Relaxed structures: I4/mmm TaNi2(001) on P63/mmc Mg(10-10)

5 cells of TaNi2(001) on 3 of Mg(10-10), with [010] along [1-210]; the film is strained by +0.2% and +0.2% in the plane and +0.0% along its normal. The learned potential PET-MAD placed the film on the substrate, for up to three pairs of terminations. DFT then relaxed up to 6 Å on each side of the interface, with the rest of the substrate held and the rest of the film rigid, and the same atoms of each slab alone.

The interface (30 Mg, 30 Ni and 15 Ta atoms), relaxed in r2SCAN+rVV10:
75
Lattice="3.1418 0 0 0 15.7095 0 0 0 38.4" pbc="T T F"
Mg 3.138 3.925 7.408
Mg 3.138 9.161 7.408
Mg 3.138 14.398 7.408
Mg 1.567 1.307 8.172
Mg 1.567 6.543 8.172
Mg 1.567 11.78 8.172
Mg 1.568 3.927 10.099
Mg 1.568 9.163 10.099
Mg 1.568 14.399 10.099
Mg 3.14 1.31 10.951
Mg 3.14 6.546 10.951
Mg 3.14 11.783 10.951
Mg 0 3.927 12.805
Mg 0 9.164 12.805
Mg 0 14.4 12.805
Mg 1.571 1.309 13.712
Mg 1.571 6.546 13.712
Mg 1.571 11.782 13.712
Mg 1.57 14.397 15.35
Mg 1.571 3.959 15.578
Mg 1.571 9.128 15.61
Mg 3.141 1.485 16.549
Mg 3.141 6.522 16.464
Mg 3.141 11.644 16.562
Mg 3.14 14.442 17.765
Mg 1.568 3.588 18.927
Mg 1.567 9.617 18.942
Mg 1.57 6.607 19.101
Mg 1.569 0.626 19.171
Mg 1.569 12.565 19.175
Ni 3.14 14.451 20.645
Ni 3.14 2.004 20.735
Ni 3.14 5.026 20.706
Ni 3.139 8.175 20.711
Ni 3.14 11.197 20.742
Ta 1.569 0.326 22.043
Ta 1.569 3.485 22.016
Ta 1.569 6.599 22.037
Ta 1.569 9.714 22.022
Ta 1.569 12.874 22.046
Ni 3.139 1.884 23.312
Ni 3.139 5.035 23.315
Ni 3.139 8.163 23.317
Ni 3.139 11.316 23.316
Ni 3.139 14.456 23.289
Ni 1.568 0.307 24.592
Ni 1.569 3.461 24.6
Ni 1.569 6.599 24.602
Ni 1.568 9.738 24.601
Ni 1.569 12.894 24.594
Ta 3.139 1.887 25.907
Ta 3.139 5.029 25.907
Ta 3.139 8.171 25.907
Ta 3.139 11.313 25.907
Ta 3.139 14.454 25.907
Ni 1.566 0.317 27.21
Ni 1.566 3.459 27.21
Ni 1.566 6.6 27.21
Ni 1.566 9.742 27.21
Ni 1.566 12.884 27.21
Ni 3.137 1.888 28.475
Ni 3.137 5.03 28.475
Ni 3.137 8.172 28.475
Ni 3.137 11.314 28.475
Ni 3.137 14.456 28.475
Ta 1.564 0.312 29.824
Ta 1.564 3.454 29.824
Ta 1.564 6.596 29.824
Ta 1.564 9.738 29.824
Ta 1.564 12.88 29.824
Ni 3.134 1.885 31.045
Ni 3.134 5.027 31.045
Ni 3.134 8.169 31.045
Ni 3.134 11.31 31.045
Ni 3.134 14.452 31.045

The strained slab of I4/mmm TaNi2(001) alone (30 Ni and 15 Ta atoms), relaxed in r2SCAN+rVV10:
45
Lattice="3.1418 0 0 0 15.7095 0 0 0 24" pbc="T T F"
Ni 3.139 1.885 6.866
Ni 3.139 5.025 6.866
Ni 3.139 8.168 6.866
Ni 3.139 11.31 6.866
Ni 3.139 14.451 6.866
Ta 1.568 0.313 8.099
Ta 1.568 3.455 8.1
Ta 1.568 6.597 8.099
Ta 1.568 9.739 8.1
Ta 1.568 12.881 8.1
Ni 3.139 1.883 9.421
Ni 3.139 5.027 9.421
Ni 3.139 8.168 9.421
Ni 3.139 11.31 9.421
Ni 3.139 14.452 9.421
Ni 1.568 0.313 10.689
Ni 1.568 3.455 10.689
Ni 1.568 6.597 10.689
Ni 1.568 9.739 10.689
Ni 1.568 12.881 10.689
Ta 3.139 1.884 12.002
Ta 3.139 5.026 12.002
Ta 3.139 8.168 12.002
Ta 3.139 11.309 12.002
Ta 3.139 14.451 12.002
Ni 1.566 0.314 13.305
Ni 1.566 3.455 13.305
Ni 1.566 6.597 13.305
Ni 1.566 9.739 13.305
Ni 1.566 12.881 13.305
Ni 3.137 1.885 14.57
Ni 3.137 5.027 14.57
Ni 3.137 8.169 14.57
Ni 3.137 11.311 14.57
Ni 3.137 14.453 14.57
Ta 1.564 0.309 15.919
Ta 1.564 3.451 15.919
Ta 1.564 6.593 15.919
Ta 1.564 9.735 15.919
Ta 1.564 12.877 15.919
Ni 3.133 1.882 17.139
Ni 3.133 5.024 17.139
Ni 3.133 8.165 17.139
Ni 3.133 11.307 17.139
Ni 3.133 14.449 17.139
